Relaxed structures from a DFT study of the coincidence interface of W(001) with TiN(001)

They can include metastable forms and reference structures, such as a clean host or a free molecule. Learned potentials proposed many of the starting structures, and made any amorphous part.

A slab (N36Ti36W72), relaxed in r2SCAN with the first 26 atoms held:
144
Lattice="6.3378 6.3378 0 -6.3378 6.3378 0 0 0 34.3697" pbc="T T F"
N 4.22 8.399 12.843
Ti -2.116 4.141 12.938
Ti 2.026 4.206 12.943
N -2.118 6.2 12.884
Ti 0.069 2.067 13.024
N -0.036 4.132 13.045
Ti -4.272 6.193 12.977
Ti 0.036 6.19 12.976
Ti 2.041 8.398 13.01
Ti 0.068 10.536 12.969
Ti 4.22 6.175 13.104
N 2.133 6.314 13.076
N 6.305 6.316 13.074
N -4.193 8.297 13.106
N -0.04 8.288 13.092
Ti -2.116 8.388 13.11
N 2.137 10.467 13.066
N -2.119 10.441 13.332
W -0.519 0.673 15.203
W -3.765 3.986 15.205
W -0.496 3.985 15.201
W 2.596 7.008 15.207
W -3.679 7.329 15.248
W -0.574 7.338 15.234
W 2.849 3.907 15.326
W -0.784 10.265 15.341
N -0.006 2.019 6.608
N -2.117 4.13 6.603
N 2.116 4.128 6.636
N -4.227 6.249 6.615
N -0.007 6.249 6.612
N 4.221 6.246 6.61
N -2.117 8.356 6.617
N 2.109 8.357 6.61
N -0.012 10.467 6.637
Ti -0.005 4.131 6.775
Ti -2.117 6.246 6.76
Ti 2.112 6.244 6.785
Ti -4.226 8.357 6.787
Ti -0.007 8.357 6.788
Ti 4.22 8.356 6.751
Ti -2.116 10.469 6.8
Ti 2.108 10.469 6.777
Ti -0.008 12.582 6.787
N 4.221 8.355 8.743
Ti 0.004 2.02 8.772
Ti -2.118 4.135 8.764
N -0.006 4.129 8.762
Ti 2.104 4.138 8.821
Ti -4.24 6.237 8.785
N -2.118 6.248 8.75
Ti 0.005 6.238 8.782
N 2.114 6.249 8.786
Ti 4.221 6.24 8.768
N -4.226 8.358 8.79
Ti -2.117 8.36 8.775
N -0.009 8.358 8.79
Ti 2.1 8.359 8.775
N -2.117 10.47 8.806
Ti 0 10.476 8.821
N 2.109 10.468 8.765
N -0.01 12.586 8.789
N 0.007 2.023 10.909
N -2.119 4.132 10.871
Ti -0.018 4.121 10.85
N 2.114 4.132 10.912
N -4.233 6.247 10.898
N -0.003 6.246 10.895
N 4.22 6.231 10.94
Ti -2.117 6.289 10.905
Ti 2.136 6.277 10.9
Ti -4.196 8.349 10.925
Ti -0.04 8.347 10.921
Ti 4.223 8.325 10.921
N 2.097 8.361 10.908
Ti -2.115 10.46 10.943
N -0.011 10.47 10.924
Ti 2.116 10.46 10.859
Ti -0.033 12.614 10.904
N -2.118 8.373 10.952
W -2.133 2.387 16.697
W 1.017 2.396 16.739
W -5.289 5.555 16.726
W -2.132 5.565 16.702
W 1.022 5.555 16.722
W 1.053 8.737 16.74
W 4.201 5.591 16.815
W -2.132 8.707 16.88
W -0.561 3.979 18.348
W -0.547 0.819 18.36
W -3.709 3.979 18.35
W 2.603 3.983 18.384
W -3.728 7.132 18.369
W -0.54 7.133 18.368
W 2.613 7.157 18.36
W -0.537 10.322 18.386
W -2.137 2.399 19.916
W 1.026 2.395 19.934
W -5.302 5.564 19.934
W -2.136 5.559 19.921
W 1.029 5.563 19.933
W 4.202 5.572 19.95
W 1.04 8.733 19.934
W -2.137 8.73 19.965
W -0.552 0.814 21.521
W -3.72 3.982 21.519
W -0.555 3.979 21.518
W 2.616 3.982 21.528
W -3.724 7.148 21.524
W -0.551 7.149 21.524
W 2.615 7.15 21.521
W -0.553 10.318 21.529
W -2.139 2.396 23.102
W 1.031 2.397 23.105
W -5.307 5.566 23.105
W -2.138 5.566 23.103
W 1.03 5.566 23.105
W 4.199 5.566 23.11
W -2.138 8.735 23.114
W 1.031 8.735 23.105
W -0.544 0.824 24.686
W -3.713 3.992 24.685
W -0.565 3.972 24.684
W 2.625 3.992 24.687
W -3.733 7.141 24.687
W 2.604 7.141 24.686
W -0.545 7.161 24.686
W -0.565 10.31 24.687
W -2.165 2.372 26.28
W 1.055 2.425 26.281
W -5.334 5.541 26.28
W 1.003 5.541 26.282
W -2.114 5.592 26.279
W 4.224 5.593 26.282
W -2.165 8.71 26.282
W 1.056 8.761 26.281
W -0.362 1.004 27.758
W -0.748 3.793 27.758
W -3.533 4.173 27.757
W 2.805 4.173 27.761
W -3.914 6.96 27.758
W 2.421 6.961 27.76
W -0.363 7.342 27.76
W -0.745 10.13 27.76
